Relaxed structures from a DFT study of interstitial F at the 1/2⟨111⟩ screw dislocation in Mo (Im-3m)

They can include metastable forms and reference structures, such as a clean host or a free molecule. Learned potentials proposed many of the starting structures, and made any amorphous part.

The defect in the dipole's cell (FMo693), relaxed in PBEsol with the first 495 atoms held:
694
Lattice="26.8772 -24.396 1.3538 26.8772 24.396 -1.3538 0 0 8.1315" pbc="T T T"
Mo 27.551 21.079 -1.038
Mo 37.763 12.198 -0.619
Mo 18.612 9.994 -0.378
Mo 33.944 9.976 -0.445
Mo 33.944 14.419 -0.445
Mo 18.619 5.584 -0.28
Mo 22.465 7.778 -0.258
Mo 30.125 7.75 -0.296
Mo 26.304 9.98 -0.275
Mo 22.466 12.197 -0.3
Mo 30.128 12.197 -0.337
Mo 26.304 14.414 -0.275
Mo 22.464 16.616 -0.258
Mo 30.125 16.645 -0.294
Mo 30.104 3.303 -0.164
Mo 26.291 5.543 -0.197
Mo 26.291 18.851 -0.195
Mo 30.104 21.093 -0.162
Mo 18.591 1.157 -0.052
Mo 9.552 3.385 -0.087
Mo 22.445 3.35 -0.132
Mo 26.25 1.105 -0.048
Mo 26.25 23.29 -0.046
Mo 9.573 7.785 0.066
Mo 18.54 -3.298 0.217
Mo 14.756 -1.093 0.219
Mo 13.46 5.582 0.335
Mo 13.452 9.99 0.295
Mo 36.489 9.981 0.348
Mo 36.489 14.414 0.348
Mo 4.481 -1.073 0.375
Mo 14.707 -5.544 0.492
Mo 8.275 1.167 0.533
Mo 17.328 7.789 0.514
Mo 32.672 7.75 0.537
Mo 32.672 12.197 0.495
Mo 32.671 16.646 0.538
Mo 4.43 3.369 0.609
Mo 21.183 9.991 0.593
Mo 28.854 9.975 0.601
Mo 25.027 12.197 0.622
Mo 21.183 14.403 0.593
Mo 28.854 14.42 0.602
Mo 10.887 -7.77 0.749
Mo 13.476 1.164 0.683
Mo 17.332 3.379 0.684
Mo 28.844 5.531 0.683
Mo 21.181 5.573 0.682
Mo 25.023 7.767 0.661
Mo 25.022 16.627 0.661
Mo 28.843 18.864 0.685
Mo 10.882 -3.336 0.824
Mo 28.804 1.088 0.845
Mo 24.998 3.333 0.777
Mo 8.274 5.585 0.841
Mo 24.997 21.062 0.779
Mo 24.946 -1.106 0.948
Mo 21.143 1.14 0.86
Mo 7.066 -5.528 0.996
Mo 28.752 -3.35 1.032
Mo 17.288 -1.068 1.019
Mo 24.905 -18.852 1.096
Mo 24.905 -5.544 1.097
Mo 21.092 -3.304 1.065
Mo 12.16 3.405 1.129
Mo 12.16 7.783 1.13
Mo 39.037 9.986 1.128
Mo 32.578 -18.811 1.182
Mo 21.071 -16.646 1.194
Mo 28.732 -16.617 1.158
Mo 24.893 -14.415 1.175
Mo 21.069 -12.198 1.237
Mo 28.731 -12.198 1.2
Mo 24.893 -9.98 1.175
Mo 21.071 -7.75 1.196
Mo 28.732 -7.779 1.159
Mo 7.031 -1.067 1.238
Mo 17.253 -14.42 1.345
Mo 32.585 -14.402 1.279
Mo 17.252 -9.977 1.346
Mo 17.254 -5.528 1.26
Mo 35.217 7.758 1.334
Mo 16.033 9.992 1.327
Mo 35.216 12.198 1.302
Mo 35.217 16.638 1.335
Mo 13.438 -3.337 1.432
Mo 3.176 1.141 1.397
Mo 16.046 5.584 1.418
Mo 31.4 9.973 1.448
Mo 31.4 14.422 1.449
Mo 13.434 -12.198 1.52
Mo 13.433 -7.771 1.506
Mo 31.394 5.524 1.536
Mo 19.9 7.787 1.502
Mo 23.747 9.985 1.53
Mo 19.897 12.197 1.456
Mo 27.58 12.197 1.513
Mo 23.747 14.409 1.53
Mo 31.394 18.871 1.538
Mo 10.846 1.166 1.581
Mo 6.988 3.379 1.576
Mo 19.891 3.368 1.649
Mo 23.737 5.558 1.61
Mo 27.576 7.757 1.552
Mo 27.576 16.637 1.553
Mo 23.736 18.836 1.611
Mo 16.045 1.166 1.726
Mo 27.551 3.316 1.671
Mo 27.551 21.079 1.672
Mo 27.5 -23.273 1.845
Mo 9.613 -5.544 1.763
Mo 27.5 -1.123 1.845
Mo 23.697 1.122 1.766
Mo 23.645 -21.079 1.938
Mo 23.645 -3.317 1.94
Mo 19.838 -1.074 1.882
Mo 10.861 5.582 1.923
Mo 41.585 9.981 1.909
Mo 27.46 -18.837 2
Mo 27.46 -5.559 2.001
Mo 5.78 -3.297 2.04
Mo 9.564 -1.092 2.039
Mo 23.621 -16.638 2.058
Mo 31.297 -16.608 2.109
Mo 27.449 -14.409 2.081
Mo 23.616 -12.198 2.098
Mo 27.449 -9.986 2.081
Mo 23.62 -7.758 2.059
Mo 19.802 -5.525 2.075
Mo 15.989 -3.308 2.129
Mo 37.763 12.198 2.091
Mo 19.796 -14.423 2.162
Mo 31.3 -12.198 2.155
Mo 19.796 -9.974 2.163
Mo 1.927 -1.089 2.201
Mo 14.747 7.785 2.193
Mo 35.164 -14.403 2.285
Mo 15.981 -12.198 2.309
Mo 15.98 -7.759 2.277
Mo 51.823 1.105 2.303
Mo 5.729 1.157 2.31
Mo 14.768 3.384 2.347
Mo 18.612 9.994 2.332
Mo 33.944 9.976 2.265
Mo 33.944 14.419 2.266
Mo 18.619 5.584 2.431
Mo 30.125 7.75 2.415
Mo 26.304 9.98 2.436
Mo 22.466 12.197 2.411
Mo 30.128 12.197 2.373
Mo 26.304 14.414 2.436
Mo 30.125 16.645 2.417
Mo 12.16 -9.986 2.483
Mo 12.16 -5.555 2.483
Mo 12.159 -1.109 2.486
Mo 30.104 3.303 2.546
Mo 26.291 5.543 2.514
Mo 22.465 7.778 2.452
Mo 22.464 16.616 2.452
Mo 26.291 18.851 2.515
Mo 30.104 21.093 2.549
Mo 9.552 3.385 2.624
Mo 22.445 3.35 2.579
Mo 26.25 1.105 2.663
Mo 18.591 1.157 2.659
Mo 26.25 23.29 2.665
Mo 26.199 -21.062 2.832
Mo 8.331 -3.307 2.838
Mo 26.198 -3.333 2.834
Mo 22.392 -1.089 2.766
Mo 9.573 7.785 2.777
Mo 22.353 -18.865 2.926
Mo 30.016 -18.822 2.929
Mo 26.174 -16.628 2.949
Mo 26.174 -7.768 2.95
Mo 22.352 -5.531 2.928
Mo 18.54 -3.298 2.928
Mo 14.756 -1.093 2.93
Mo 22.342 -14.42 3.009
Mo 30.013 -14.404 3.018
Mo 26.17 -12.198 2.989
Mo 22.342 -9.975 3.01
Mo 30.013 -9.992 3.018
Mo 13.46 5.582 3.046
Mo 13.452 9.99 3.005
Mo 18.525 -16.647 3.072
Mo 33.869 -16.606 3.099
Mo 18.525 -12.198 3.116
Mo 33.875 -12.198 3.144
Mo 18.525 -7.75 3.074
Mo 4.481 -1.073 3.086
Mo 36.489 9.981 3.058
Mo 36.489 14.414 3.059
Mo 14.707 -5.544 3.203
Mo 8.275 1.167 3.243
Mo 17.328 7.789 3.224
Mo 32.672 7.75 3.247
Mo 32.672 12.197 3.205
Mo 32.671 16.646 3.249
Mo 37.745 -14.406 3.317
Mo 14.708 -9.982 3.263
Mo 4.43 3.369 3.32
Mo 21.183 9.991 3.303
Mo 28.854 9.975 3.312
Mo 25.027 12.197 3.332
Mo 21.183 14.403 3.303
Mo 28.854 14.42 3.313
Mo 13.476 1.164 3.394
Mo 17.332 3.379 3.394
Mo 28.844 5.531 3.393
Mo 21.181 5.573 3.393
Mo 25.023 7.767 3.371
Mo 25.022 16.627 3.372
Mo 28.844 18.864 3.396
Mo 10.887 -7.77 3.459
Mo 10.882 -3.336 3.535
Mo 24.998 3.333 3.488
Mo 24.997 21.062 3.489
Mo 21.143 1.14 3.571
Mo 28.804 1.088 3.556
Mo 8.274 5.585 3.552
Mo 28.753 -21.045 3.743
Mo 7.066 -5.528 3.707
Mo 28.752 -3.35 3.743
Mo 17.288 -1.068 3.73
Mo 24.946 -1.106 3.658
Mo 24.905 -18.852 3.806
Mo 24.905 -5.544 3.808
Mo 21.092 -3.304 3.775
Mo 12.16 3.405 3.839
Mo 12.16 7.783 3.84
Mo 39.037 9.986 3.839
Mo 32.578 -18.811 3.893
Mo 21.071 -16.646 3.905
Mo 28.732 -16.617 3.869
Mo 24.893 -14.415 3.885
Mo 21.069 -12.198 3.948
Mo 28.731 -12.198 3.911
Mo 24.893 -9.98 3.886
Mo 21.071 -7.75 3.906
Mo 28.732 -7.779 3.869
Mo 7.031 -1.067 3.949
Mo 32.585 -14.402 3.989
Mo 17.254 -5.528 3.97
Mo 35.217 7.758 4.045
Mo 16.033 9.992 4.037
Mo 35.216 12.198 4.013
Mo 35.217 16.638 4.045
Mo 17.253 -14.42 4.055
Mo 17.253 -9.977 4.056
Mo 13.438 -3.337 4.143
Mo 3.176 1.141 4.108
Mo 16.046 5.584 4.129
Mo 13.434 -12.198 4.23
Mo 13.433 -7.771 4.217
Mo 31.394 5.524 4.246
Mo 19.9 7.787 4.213
Mo 23.747 9.985 4.24
Mo 31.4 9.973 4.158
Mo 19.897 12.197 4.166
Mo 27.58 12.197 4.223
Mo 23.747 14.409 4.24
Mo 31.4 14.422 4.159
Mo 31.394 18.871 4.248
Mo 10.846 1.166 4.292
Mo 6.988 3.379 4.286
Mo 23.737 5.558 4.321
Mo 27.576 7.757 4.262
Mo 27.576 16.637 4.264
Mo 23.736 18.836 4.321
Mo 16.045 1.166 4.437
Mo 27.551 3.316 4.381
Mo 19.891 3.368 4.359
Mo 27.551 21.079 4.383
Mo 9.613 -5.544 4.473
Mo 23.697 1.122 4.476
Mo 27.5 -23.273 4.556
Mo 23.645 -21.079 4.649
Mo 19.838 -1.074 4.593
Mo 27.5 -1.123 4.556
Mo 10.861 5.582 4.634
Mo 41.585 9.981 4.619
Mo 27.46 -18.837 4.71
Mo 27.46 -5.559 4.711
Mo 23.645 -3.317 4.651
Mo 9.564 -1.092 4.749
Mo 23.621 -16.638 4.768
Mo 31.297 -16.608 4.82
Mo 27.449 -14.409 4.792
Mo 23.616 -12.198 4.809
Mo 27.449 -9.986 4.792
Mo 23.62 -7.758 4.77
Mo 19.802 -5.525 4.785
Mo 5.78 -3.298 4.751
Mo 15.989 -3.308 4.839
Mo 37.763 12.198 4.802
Mo 19.796 -14.423 4.873
Mo 31.3 -12.198 4.865
Mo 19.796 -9.974 4.874
Mo 1.927 -1.089 4.911
Mo 14.747 7.785 4.903
Mo 35.164 -14.403 4.996
Mo 15.981 -12.198 5.019
Mo 15.98 -7.759 4.987
Mo 51.823 1.105 5.013
Mo 5.729 1.157 5.021
Mo 18.612 9.994 5.043
Mo 33.944 9.976 4.976
Mo 33.944 14.419 4.976
Mo 14.768 3.384 5.058
Mo 18.619 5.584 5.141
Mo 30.125 7.75 5.125
Mo 26.304 9.98 5.146
Mo 22.466 12.197 5.121
Mo 30.128 12.197 5.084
Mo 26.304 14.414 5.146
Mo 30.125 16.645 5.127
Mo 12.16 -9.986 5.193
Mo 12.16 -5.555 5.193
Mo 12.159 -1.109 5.196
Mo 26.291 5.543 5.224
Mo 22.465 7.778 5.163
Mo 22.464 16.616 5.163
Mo 26.291 18.851 5.226
Mo 30.104 3.303 5.257
Mo 9.552 3.385 5.334
Mo 22.445 3.35 5.289
Mo 30.104 21.093 5.259
Mo 26.25 1.105 5.373
Mo 18.591 1.157 5.369
Mo 26.25 23.29 5.375
Mo 26.199 -21.062 5.543
Mo 8.331 -3.307 5.549
Mo 26.198 -3.333 5.544
Mo 22.392 -1.089 5.476
Mo 9.573 7.785 5.487
Mo 22.353 -18.865 5.636
Mo 30.016 -18.822 5.64
Mo 22.352 -5.531 5.639
Mo 18.54 -3.298 5.638
Mo 14.756 -1.093 5.64
Mo 26.174 -16.628 5.66
Mo 22.342 -14.42 5.719
Mo 30.013 -14.404 5.729
Mo 26.17 -12.198 5.7
Mo 22.342 -9.975 5.72
Mo 30.013 -9.992 5.729
Mo 26.174 -7.768 5.661
Mo 13.452 9.99 5.716
Mo 18.525 -16.647 5.783
Mo 33.869 -16.606 5.809
Mo 18.525 -12.198 5.827
Mo 18.525 -7.75 5.785
Mo 4.481 -1.073 5.796
Mo 13.46 5.582 5.756
Mo 36.489 9.981 5.769
Mo 36.489 14.414 5.769
Mo 33.875 -12.198 5.854
Mo 14.707 -5.544 5.913
Mo 17.328 7.789 5.935
Mo 32.672 12.197 5.916
Mo 37.745 -14.406 6.027
Mo 14.708 -9.982 5.973
Mo 8.275 1.167 5.954
Mo 4.43 3.369 6.03
Mo 32.672 7.75 5.958
Mo 21.183 9.991 6.014
Mo 28.854 9.975 6.022
Mo 25.027 12.197 6.043
Mo 21.183 14.403 6.014
Mo 28.854 14.42 6.024
Mo 32.671 16.646 5.96
Mo 13.476 1.164 6.105
Mo 17.332 3.379 6.105
Mo 28.844 5.531 6.104
Mo 21.181 5.573 6.103
Mo 25.023 7.767 6.082
Mo 25.022 16.627 6.083
Mo 28.844 18.864 6.107
Mo 10.887 -7.77 6.17
Mo 10.882 -3.336 6.245
Mo 24.998 3.333 6.198
Mo 24.997 21.062 6.2
Mo 21.143 1.14 6.281
Mo 28.804 1.088 6.266
Mo 8.274 5.585 6.262
Mo 7.066 -5.528 6.417
Mo 17.288 -1.068 6.44
Mo 24.946 -1.106 6.369
Mo 28.753 -21.045 6.454
Mo 24.905 -18.852 6.517
Mo 24.905 -5.544 6.518
Mo 28.752 -3.35 6.453
Mo 21.092 -3.304 6.486
Mo 39.037 9.986 6.549
Mo 32.578 -18.811 6.603
Mo 21.071 -16.646 6.615
Mo 28.732 -16.617 6.579
Mo 24.893 -14.415 6.596
Mo 28.731 -12.198 6.621
Mo 24.893 -9.98 6.596
Mo 21.071 -7.75 6.617
Mo 28.732 -7.779 6.58
Mo 12.16 3.405 6.55
Mo 12.16 7.783 6.551
Mo 32.585 -14.402 6.7
Mo 21.069 -12.198 6.658
Mo 17.254 -5.528 6.681
Mo 7.031 -1.067 6.659
Mo 16.033 9.992 6.748
Mo 35.216 12.198 6.724
Mo 17.253 -14.42 6.766
Mo 17.253 -9.977 6.767
Mo 3.176 1.141 6.819
Mo 16.046 5.584 6.839
Mo 35.217 7.758 6.756
Mo 35.217 16.638 6.756
Mo 13.434 -12.198 6.941
Mo 13.433 -7.771 6.927
Mo 13.438 -3.337 6.854
Mo 19.9 7.787 6.924
Mo 31.4 9.973 6.869
Mo 19.897 12.197 6.877
Mo 27.58 12.197 6.934
Mo 31.4 14.422 6.87
Mo 10.846 1.166 7.003
Mo 6.988 3.379 6.997
Mo 31.394 5.524 6.957
Mo 23.737 5.558 7.032
Mo 27.576 7.757 6.973
Mo 23.747 9.985 6.951
Mo 23.747 14.409 6.951
Mo 27.576 16.637 6.974
Mo 23.736 18.836 7.032
Mo 31.394 18.871 6.959
Mo 16.045 1.166 7.148
Mo 27.551 3.316 7.092
Mo 19.891 3.368 7.07
Mo 9.613 -5.544 7.184
Mo 23.697 1.122 7.187
Mo 27.5 -23.273 7.266
Mo 19.838 -1.074 7.304
Mo 27.5 -1.123 7.266
Mo 10.861 5.582 7.345
Mo 41.585 9.981 7.329
Mo 23.645 -21.079 7.359
Mo 27.46 -18.837 7.421
Mo 27.46 -5.559 7.421
Mo 23.645 -3.317 7.361
Mo 23.621 -16.638 7.479
Mo 31.297 -16.608 7.53
Mo 27.449 -14.409 7.502
Mo 23.616 -12.198 7.519
Mo 27.449 -9.986 7.502
Mo 23.62 -7.758 7.48
Mo 19.802 -5.525 7.496
Mo 5.78 -3.297 7.462
Mo 15.989 -3.308 7.55
Mo 9.564 -1.092 7.46
Mo 19.796 -14.423 7.583
Mo 31.3 -12.198 7.575
Mo 19.796 -9.974 7.584
Mo 1.927 -1.089 7.622
Mo 14.747 7.785 7.614
Mo 35.164 -14.403 7.705
Mo 15.981 -12.198 7.729
Mo 15.98 -7.759 7.698
Mo 51.823 1.105 7.724
Mo 5.729 1.157 7.732
Mo 14.768 3.384 7.769
Mo 12.16 -9.986 7.904
Mo 12.16 -5.555 7.904
Mo 12.159 -1.109 7.907
Mo 22.392 -1.089 8.187
Mo 26.199 -21.062 8.253
Mo 22.353 -18.865 8.346
Mo 22.352 -5.531 8.349
Mo 8.33 -3.307 8.26
Mo 26.198 -3.333 8.254
Mo 30.016 -18.822 8.35
Mo 26.174 -16.628 8.37
Mo 22.342 -14.42 8.429
Mo 30.013 -14.404 8.439
Mo 26.17 -12.198 8.41
Mo 22.342 -9.975 8.43
Mo 30.013 -9.992 8.439
Mo 26.174 -7.768 8.371
Mo 18.525 -16.647 8.493
Mo 33.869 -16.606 8.519
Mo 18.525 -12.198 8.537
Mo 18.525 -7.75 8.495
Mo 33.875 -12.198 8.564
Mo 37.745 -14.406 8.737
Mo 14.708 -9.982 8.684
Mo 28.753 -21.045 9.164
Mo 14.742 12.196 -0.551
Mo 18.614 14.398 -0.376
Mo 44.135 5.536 -0.083
Mo 37.731 -1.162 0.094
Mo 40.316 3.342 0.101
Mo 40.31 7.773 0.157
Mo 46.773 -3.367 0.315
Mo 50.574 -1.123 0.415
Mo 36.49 5.544 0.407
Mo 37.712 -5.61 0.518
Mo 42.947 -1.141 0.453
Mo 46.724 1.08 0.547
Mo 17.323 12.196 0.469
Mo 37.741 -10 0.592
Mo 36.453 1.081 0.654
Mo 32.656 3.3 0.676
Mo 46.684 5.529 0.726
Mo 21.183 18.819 0.691
Mo 41.629 -7.793 0.832
Mo 42.877 3.325 0.793
Mo 32.601 -1.154 0.928
Mo 42.857 7.761 0.927
Mo 45.5 -5.585 1.09
Mo 41.666 -3.394 1.05
Mo 39.036 5.557 1.136
Mo 32.568 -5.591 1.158
Mo 36.395 -3.386 1.192
Mo 49.322 -3.351 1.23
Mo 39.032 1.128 1.177
Mo 32.581 -9.999 1.27
Mo 45.479 -1.153 1.34
Mo 16.034 14.399 1.326
Mo 36.454 -12.201 1.444
Mo 36.432 -7.813 1.391
Mo 49.273 1.09 1.419
Mo 35.207 3.307 1.473
Mo 19.904 16.605 1.507
Mo 40.329 -9.995 1.642
Mo 41.659 1.139 1.632
Mo 45.426 3.308 1.591
Mo 40.345 -5.614 1.682
Mo 31.356 1.077 1.719
Mo 35.148 -1.165 1.839
Mo 44.209 -7.799 1.877
Mo 31.302 -3.369 1.948
Mo 41.584 5.552 1.861
Mo 31.292 -7.79 2.1
Mo 44.212 -3.379 2.08
Mo 37.764 7.77 2.107
Mo 35.129 -5.604 2.152
Mo 48.022 -1.138 2.232
Mo 37.755 3.335 2.185
Mo 14.742 12.196 2.16
Mo 35.158 -9.999 2.272
Mo 38.992 -3.426 2.337
Mo 40.379 -1.094 2.273
Mo 33.942 5.529 2.348
Mo 18.614 14.4 2.336
Mo 44.18 1.083 2.414
Mo 47.974 3.306 2.428
Mo 39.037 -12.202 2.478
Mo 39.028 -7.798 2.462
Mo 33.904 1.072 2.571
Mo 44.134 5.535 2.627
Mo 30.054 -1.139 2.744
Mo 42.927 -5.591 2.789
Mo 37.702 -1.151 2.78
Mo 40.324 3.349 2.811
Mo 30.013 -5.575 2.922
Mo 33.845 -3.381 2.89
Mo 40.31 7.772 2.866
Mo 46.773 -3.369 3.022
Mo 33.856 -7.798 3.079
Mo 50.576 -1.124 3.125
Mo 36.489 5.545 3.117
Mo 37.691 -5.636 3.2
Mo 42.935 -1.153 3.155
Mo 17.322 12.196 3.179
Mo 37.742 -10 3.304
Mo 46.723 1.079 3.259
Mo 36.439 1.099 3.36
Mo 32.655 3.3 3.387
Mo 46.683 5.528 3.437
Mo 21.183 18.82 3.4
Mo 42.882 3.333 3.51
Mo 41.626 -7.786 3.55
Mo 32.596 -1.153 3.638
Mo 42.859 7.761 3.638
Mo 41.625 -3.384 3.74
Mo 45.499 -5.588 3.799
Mo 39.036 5.558 3.847
Mo 32.568 -5.589 3.872
Mo 36.384 -3.406 3.888
Mo 49.322 -3.35 3.94
Mo 39.008 1.136 3.897
Mo 32.581 -9.998 3.981
Mo 16.035 14.401 4.036
Mo 36.436 -7.802 4.109
Mo 45.472 -1.152 4.05
Mo 49.272 1.089 4.129
Mo 36.454 -12.202 4.155
Mo 35.203 3.313 4.184
Mo 19.905 16.605 4.218
Mo 41.649 1.122 4.324
Mo 45.426 3.307 4.301
Mo 40.329 -9.994 4.353
Mo 40.314 -5.574 4.378
Mo 31.354 1.077 4.43
Mo 35.13 -1.159 4.547
Mo 44.21 -7.796 4.581
Mo 41.584 5.552 4.572
Mo 31.3 -3.369 4.66
Mo 31.29 -7.791 4.811
Mo 44.228 -3.377 4.773
Mo 40.333 -1.016 4.817
Mo 37.764 7.77 4.817
Mo 35.134 -5.596 4.868
Mo 38.823 -3.416 4.861
Mo 48.023 -1.14 4.941
Mo 37.753 3.345 4.895
Mo 14.742 12.195 4.87
Mo 35.159 -10.001 4.982
Mo 18.614 14.398 5.046
Mo 44.179 1.085 5.122
Mo 47.973 3.306 5.139
Mo 33.942 5.53 5.06
Mo 39.037 -12.201 5.188
Mo 39.029 -7.791 5.167
Mo 33.898 1.075 5.284
Mo 44.135 5.535 5.34
Mo 37.562 -1.094 5.429
Mo 42.934 -5.587 5.496
Mo 30.051 -1.14 5.454
Mo 40.31 3.338 5.521
Mo 30.013 -5.575 5.633
Mo 33.857 -3.381 5.604
Mo 40.31 7.772 5.577
Mo 46.772 -3.369 5.735
Mo 33.857 -7.798 5.789
Mo 50.575 -1.123 5.836
Mo 36.489 5.545 5.831
Mo 37.722 -5.592 5.936
Mo 42.946 -1.138 5.866
Mo 17.322 12.196 5.889
Mo 37.742 -9.997 6.014
Mo 46.723 1.079 5.969
Mo 36.428 1.114 6.081
Mo 32.653 3.302 6.098
Mo 46.684 5.529 6.147
Mo 21.185 18.82 6.112
Mo 42.877 3.325 6.215
Mo 41.629 -7.795 6.252
Mo 42.857 7.761 6.348
F 39.938 -2.408 6.377
Mo 32.601 -1.155 6.351
Mo 45.505 -5.589 6.509
Mo 41.772 -3.444 6.485
Mo 32.569 -5.589 6.581
Mo 36.425 -3.384 6.628
Mo 49.324 -3.351 6.65
Mo 39.008 1.101 6.598
Mo 39.036 5.559 6.559
Mo 32.581 -9.997 6.691
Mo 16.036 14.398 6.747
Mo 36.442 -7.795 6.814
Mo 45.478 -1.151 6.759
Mo 49.272 1.089 6.839
Mo 36.454 -12.202 6.865
Mo 35.205 3.311 6.898
Mo 19.903 16.606 6.929
Mo 41.644 1.13 7.039
Mo 45.427 3.308 7.011
Mo 40.329 -9.998 7.061
Mo 40.341 -5.636 7.092
Mo 31.357 1.075 7.142
Mo 44.212 -7.795 7.292
Mo 35.143 -1.17 7.276
Mo 41.583 5.55 7.282
Mo 31.303 -3.368 7.368
Mo 31.291 -7.79 7.521
Mo 44.225 -3.384 7.494
Mo 37.764 7.77 7.528
Mo 35.136 -5.592 7.575
Mo 37.765 3.333 7.608
Mo 35.157 -10 7.689
Mo 48.025 -1.139 7.653
Mo 44.181 1.086 7.835
Mo 47.974 3.306 7.849
Mo 33.942 5.529 7.771
Mo 39.036 -12.202 7.898
Mo 39.031 -7.801 7.884
Mo 39.01 -3.53 7.935
Mo 40.499 -0.991 7.852
Mo 33.906 1.07 7.994
Mo 42.943 -5.612 8.22
Mo 30.053 -1.14 8.165
Mo 30.013 -5.574 8.343
Mo 33.853 -3.383 8.313
Mo 33.859 -7.798 8.497
